Relaxed structures: Pnma Ni2Si(100) on P63/mmc Zn(0001)

4 cells of Ni2Si(100) on 17 of Zn(0001), with [001] along [5-4-10]; the film is strained by +0.8% and −2.6% in the plane and +1.7% along its normal. The learned potential PET-MAD placed the film on the substrate, for up to three pairs of terminations. DFT then relaxed up to 6 Å on each side of the interface, with the rest of the substrate held and the rest of the film rigid, and the same atoms of each slab alone.

The strained slab of Pnma Ni2Si(100) alone (80 Ni and 40 Si atoms), relaxed in r2SCAN+rVV10:
120
Lattice="-1.3139 6.8271 0 -14.4527 -2.2757 0 0 0 25.6" pbc="T T F"
Si -11.91 1.765 7.151
Si -8.297 2.333 7.151
Si -4.684 2.902 7.151
Si -1.07 3.471 7.151
Ni -12.361 4.02 7.17
Ni -8.748 4.589 7.17
Ni -5.134 5.158 7.17
Ni -1.521 5.727 7.17
Si -13.066 -1.9 7.569
Si -9.453 -1.331 7.569
Si -5.839 -0.762 7.569
Si -2.226 -0.193 7.569
Ni -13.51 0.319 7.706
Ni -9.897 0.889 7.706
Ni -6.284 1.457 7.706
Ni -2.671 2.026 7.706
Ni -13.97 2.644 8.278
Ni -10.357 3.214 8.278
Ni -6.744 3.782 8.278
Ni -3.131 4.351 8.278
Ni -11.413 -0.832 8.72
Ni -7.799 -0.263 8.72
Ni -4.186 0.306 8.72
Ni -0.573 0.875 8.72
Ni -11.883 1.55 9.454
Ni -8.27 2.119 9.454
Ni -4.657 2.688 9.454
Ni -1.044 3.257 9.454
Si -12.317 3.777 9.524
Si -8.704 4.346 9.524
Si -5.091 4.915 9.524
Si -1.478 5.484 9.524
Si -13.469 0.055 9.968
Si -9.856 0.624 9.968
Si -6.243 1.193 9.968
Si -2.63 1.762 9.968
Ni -14.334 4.659 10.162
Ni -10.721 5.228 10.162
Ni -7.108 5.797 10.162
Ni -3.494 6.366 10.162
Ni -13.868 2.263 10.828
Ni -10.254 2.832 10.828
Ni -6.641 3.401 10.828
Ni -3.028 3.97 10.828
Ni -11.551 -0.272 11.246
Ni -7.938 0.297 11.246
Ni -4.325 0.866 11.246
Ni -0.712 1.435 11.246
Ni -12.38 4.117 11.814
Ni -8.766 4.686 11.814
Ni -5.153 5.255 11.814
Ni -1.54 5.824 11.814
Si -11.946 1.905 12.079
Si -8.332 2.474 12.079
Si -4.719 3.043 12.079
Si -1.106 3.612 12.079
Si -13.092 -1.805 12.449
Si -9.479 -1.236 12.449
Si -5.866 -0.667 12.449
Si -2.253 -0.099 12.449
Ni -13.532 0.41 12.681
Ni -9.919 0.979 12.681
Ni -6.306 1.548 12.681
Ni -2.693 2.116 12.681
Ni -14 2.842 13.31
Ni -10.387 3.411 13.31
Ni -6.774 3.98 13.31
Ni -3.161 4.549 13.31
Ni -11.396 -0.9 13.697
Ni -7.783 -0.331 13.697
Ni -4.17 0.238 13.697
Ni -0.557 0.807 13.697
Ni -11.87 1.538 14.315
Ni -8.257 2.107 14.315
Ni -4.643 2.676 14.315
Ni -1.03 3.245 14.315
Si -12.31 3.75 14.613
Si -8.697 4.319 14.613
Si -5.084 4.888 14.613
Si -1.471 5.457 14.613
Si -13.463 0.083 14.957
Si -9.849 0.652 14.957
Si -6.236 1.221 14.957
Si -2.623 1.79 14.957
Ni -14.336 4.672 15.21
Ni -10.722 5.241 15.21
Ni -7.109 5.81 15.21
Ni -3.496 6.379 15.21
Ni -13.871 2.254 15.762
Ni -10.258 2.823 15.762
Ni -6.645 3.392 15.762
Ni -3.032 3.961 15.762
Ni -11.52 -0.367 16.088
Ni -7.907 0.202 16.088
Ni -4.294 0.77 16.088
Ni -0.681 1.339 16.088
Ni -12.353 4.094 16.874
Ni -8.74 4.662 16.874
Ni -5.127 5.231 16.874
Ni -1.514 5.8 16.874
Ni -13.502 0.386 17.363
Ni -9.889 0.955 17.363
Ni -6.276 1.524 17.363
Ni -2.662 2.093 17.363
Si -11.913 1.883 17.52
Si -8.3 2.452 17.52
Si -4.687 3.02 17.52
Si -1.073 3.589 17.52
Si -13.067 -1.86 17.575
Si -9.453 -1.291 17.575
Si -5.84 -0.723 17.575
Si -2.227 -0.154 17.575
Ni -13.944 2.782 18.157
Ni -10.331 3.351 18.157
Ni -6.718 3.92 18.157
Ni -3.105 4.489 18.157
Ni -11.449 -0.579 18.425
Ni -7.836 -0.01 18.425
Ni -4.223 0.558 18.425
Ni -0.61 1.127 18.425
